Relaxed structures: P6/mmm MgB2(0001) on P6/mmm LaZn5(0001)

3 cells of MgB2(0001) on 1 of LaZn5(0001), with [01-10] along [11-20]; the film is strained by +1.8% and +1.8% in the plane and −0.3% along its normal. The learned potential PET-MAD placed the film on the substrate, for up to three pairs of terminations. DFT then relaxed up to 6 Å on each side of the interface, with the rest of the substrate held and the rest of the film rigid, and the same atoms of each slab alone.

The interface (24 B, 3 La, 12 Mg and 15 Zn atoms), relaxed in r2SCAN+rVV10:
54
Lattice="5.4098 0 0 -2.7049 4.685 0 0 0 38.4" pbc="T T F"
Zn 1.352 2.348 7.09
Zn 4.053 2.34 7.09
Zn 0 4.683 7.091
La 0.001 0.001 9.181
Zn 2.703 1.562 9.256
Zn 0.001 3.123 9.255
Zn 2.705 0 11.302
Zn -1.351 2.341 11.303
Zn 1.353 2.344 11.303
La 0.001 0.002 13.365
Zn 2.698 1.568 13.382
Zn 0.008 3.121 13.383
Zn 2.706 0.003 15.486
Zn -1.352 2.346 15.486
Zn 1.354 2.346 15.494
La 0.001 0.005 17.263
Zn 2.699 1.571 17.875
Zn 0.008 3.125 17.875
B 1.806 0.012 19.423
B 3.606 0.001 19.423
B -0.896 1.573 19.423
B 0.9 1.563 19.427
B 1.807 3.134 19.428
B 3.603 3.125 19.423
Mg 0.001 0.007 21.188
Mg 2.704 1.57 21.198
Mg 0.002 3.13 21.198
B 1.811 0.014 22.913
B 3.601 0.001 22.912
B -0.898 1.578 22.913
B 0.901 1.566 22.915
B 1.805 3.134 22.915
B 3.605 3.123 22.912
Mg 0.001 0.008 24.664
Mg 2.706 1.569 24.664
Mg 0.001 3.131 24.664
B 1.804 0.008 26.404
B 3.608 0.008 26.404
B -0.901 1.569 26.404
B 0.903 1.569 26.404
B -1.802 3.131 26.404
B 1.804 3.131 26.404
Mg 0 0.01 28.087
Mg 2.704 1.572 28.087
Mg 0 3.134 28.087
B 1.804 0.01 29.826
B 3.607 0.009 29.823
B -0.901 1.571 29.826
B 0.902 1.571 29.823
B -1.803 3.132 29.823
B 1.804 3.133 29.826
Mg 0.001 0.009 31.438
Mg 2.705 1.571 31.438
Mg 0.001 3.133 31.438

The strained slab of P6/mmm MgB2(0001) alone (24 B and 12 Mg atoms), relaxed in r2SCAN+rVV10:
36
Lattice="5.4098 0 0 -2.7049 4.685 0 0 0 25.6" pbc="T T F"
B 1.775 0.008 6.779
B 3.635 0.009 6.779
B 0.93 1.571 6.779
B 4.48 1.57 6.779
B -1.775 3.133 6.779
B 1.775 3.132 6.779
Mg 0 0.009 8.45
Mg 2.705 1.57 8.45
Mg 0 3.132 8.45
B 1.812 0.024 10.21
B -0.893 1.585 10.21
B 0.894 1.555 10.21
B 1.812 3.147 10.21
B 3.599 3.117 10.21
B 0.894 4.679 10.21
Mg 0 0.009 11.961
Mg 2.705 1.57 11.961
Mg 0 3.132 11.961
B 1.804 0.009 13.701
B 3.607 0.009 13.701
B -0.901 1.57 13.701
B 0.902 1.57 13.701
B -1.803 3.132 13.701
B 1.804 3.132 13.701
Mg -0.001 0.011 15.385
Mg 2.704 1.573 15.385
Mg -0.001 3.135 15.385
B 1.803 0.01 17.124
B 3.606 0.01 17.121
B -0.902 1.572 17.124
B 0.902 1.571 17.121
B -1.803 3.133 17.121
B 1.803 3.134 17.124
Mg 0 0.01 18.736
Mg 2.705 1.572 18.736
Mg 0 3.134 18.736

The interface (24 B, 3 La, 12 Mg and 15 Zn atoms), relaxed in r2SCAN+rVV10:
54
Lattice="5.4098 0 0 -2.7049 4.685 0 0 0 38.4" pbc="T T F"
La 0.001 0.002 7.188
Zn 2.709 1.568 7.181
Zn 0 3.121 7.177
Zn 2.696 0 9.266
Zn -1.352 2.342 9.271
Zn 1.349 2.341 9.268
La 0 0.002 11.373
Zn 2.702 1.559 11.364
Zn 0.001 3.123 11.363
Zn 2.704 0 13.461
Zn -1.353 2.344 13.454
Zn 1.352 2.344 13.459
La 0.001 0.004 15.543
Zn 2.743 1.584 15.523
Zn -0.038 3.106 15.527
Zn 2.681 0.009 17.477
Zn 1.363 2.355 17.465
Zn -1.32 2.33 17.828
B -0.365 0.776 19.324
B -2.159 3.924 19.317
B 3.267 0.798 19.417
B 0.532 2.344 19.441
B 2.338 2.349 19.415
B -0.384 3.89 19.435
Mg 1.449 0.79 21.105
Mg -1.268 2.348 21.119
Mg 1.435 3.907 21.103
B -0.364 0.774 22.83
B 3.246 0.797 22.843
B 2.337 2.336 22.842
B 0.544 2.361 22.842
B -2.163 3.921 22.831
B -0.364 3.898 22.844
Mg 1.441 0.787 24.594
Mg -1.264 2.348 24.594
Mg 1.441 3.91 24.594
B -0.362 0.787 26.334
B 3.244 0.787 26.334
B 0.539 2.348 26.334
B 2.343 2.348 26.334
B -2.166 3.91 26.334
B -0.362 3.91 26.334
Mg 1.439 0.789 28.017
Mg -1.265 2.351 28.017
Mg 1.44 3.913 28.017
B -0.363 0.788 29.753
B 3.244 0.788 29.756
B 2.342 2.349 29.753
B 0.539 2.35 29.756
B -2.166 3.912 29.756
B -0.363 3.911 29.753
Mg 1.44 0.788 31.369
Mg -1.264 2.35 31.369
Mg 1.441 3.912 31.369
